Relaxed structures: P42/nmc HfO2(100) on F-43m GaN(110)

3 cells of HfO2(100) on 4 of GaN(110), with [011] along [1-10]; the film is strained by +3.0% and +0.8% in the plane and −1.6% along its normal. The learned potential PET-MAD placed the film on the substrate, for up to three pairs of terminations. DFT then relaxed up to 6 Å on each side of the interface, with the rest of the substrate held and the rest of the film rigid, and the same atoms of each slab alone.

The strained slab of P42/nmc HfO2(100) alone (33 Hf and 66 O atoms), relaxed in r2SCAN+rVV10:
99
Lattice="6.359 0 0 0 8.993 0 0 0 32" pbc="T T F"
O 3.67 0.638 7.138
O 5.789 3.635 7.139
O 1.55 6.633 7.139
O 1.409 2.242 7.176
O 3.529 5.24 7.176
O 5.648 8.238 7.176
Hf 5.638 1.496 7.449
Hf 1.398 4.493 7.449
Hf 3.518 7.491 7.449
Hf 2.506 1.461 8.682
Hf 4.626 4.459 8.682
Hf 0.386 7.457 8.682
O 4.526 2.279 8.941
O 0.286 5.277 8.941
O 2.406 8.275 8.941
O 0.339 0.75 8.956
O 2.459 3.748 8.956
O 4.579 6.746 8.956
O 2.037 1.809 10.693
O 4.157 4.806 10.693
O 6.277 7.804 10.693
Hf 5.954 1.252 10.843
Hf 1.715 4.249 10.843
Hf 3.834 7.247 10.843
O 4.167 0.275 10.864
O 6.287 3.272 10.864
O 2.047 6.27 10.864
O 0.505 0.629 12.491
Hf 2.865 1.201 12.492
O 4.728 2.133 12.493
O 2.625 3.627 12.491
Hf 4.984 4.199 12.492
O 0.489 5.13 12.493
O 4.745 6.625 12.491
Hf 0.745 7.197 12.492
O 2.609 8.128 12.493
O 4.146 0.292 14.247
Hf 6.009 1.222 14.245
O 2.013 1.801 14.246
O 6.265 3.29 14.247
Hf 1.77 4.22 14.245
O 4.133 4.799 14.246
O 2.026 6.287 14.247
Hf 3.89 7.218 14.245
O 6.252 7.796 14.246
O 0.505 0.629 15.999
Hf 2.865 1.201 15.999
O 4.728 2.133 16.001
O 2.625 3.627 15.999
Hf 4.984 4.199 15.999
O 0.489 5.13 16.001
O 4.745 6.625 15.999
Hf 0.745 7.197 15.999
O 2.609 8.128 16.001
O 4.146 0.292 17.754
Hf 6.009 1.222 17.753
O 2.013 1.801 17.753
O 6.265 3.29 17.754
Hf 1.77 4.22 17.753
O 4.133 4.799 17.753
O 2.026 6.287 17.754
Hf 3.89 7.218 17.753
O 6.252 7.796 17.753
O 0.505 0.629 19.506
Hf 2.865 1.201 19.506
O 4.728 2.133 19.508
O 2.625 3.627 19.506
Hf 4.984 4.199 19.506
O 0.489 5.13 19.508
O 4.745 6.625 19.506
Hf 0.745 7.197 19.506
O 2.609 8.128 19.508
O 4.174 0.267 21.136
O 6.294 3.265 21.136
O 2.054 6.263 21.136
Hf 5.956 1.247 21.156
Hf 1.716 4.244 21.156
Hf 3.836 7.242 21.156
O 2.051 1.806 21.311
O 4.17 4.804 21.311
O 6.29 7.801 21.311
O 0.334 0.76 23.044
O 2.454 3.757 23.044
O 4.573 6.755 23.044
O 4.52 2.284 23.076
O 0.281 5.282 23.076
O 2.401 8.28 23.076
Hf 2.506 1.462 23.329
Hf 4.626 4.46 23.329
Hf 0.387 7.457 23.329
Hf 5.639 1.494 24.566
Hf 1.399 4.492 24.566
Hf 3.519 7.49 24.566
O 1.416 2.243 24.836
O 3.536 5.24 24.836
O 5.655 8.238 24.836
O 3.675 0.634 24.88
O 5.795 3.632 24.88
O 1.556 6.63 24.88
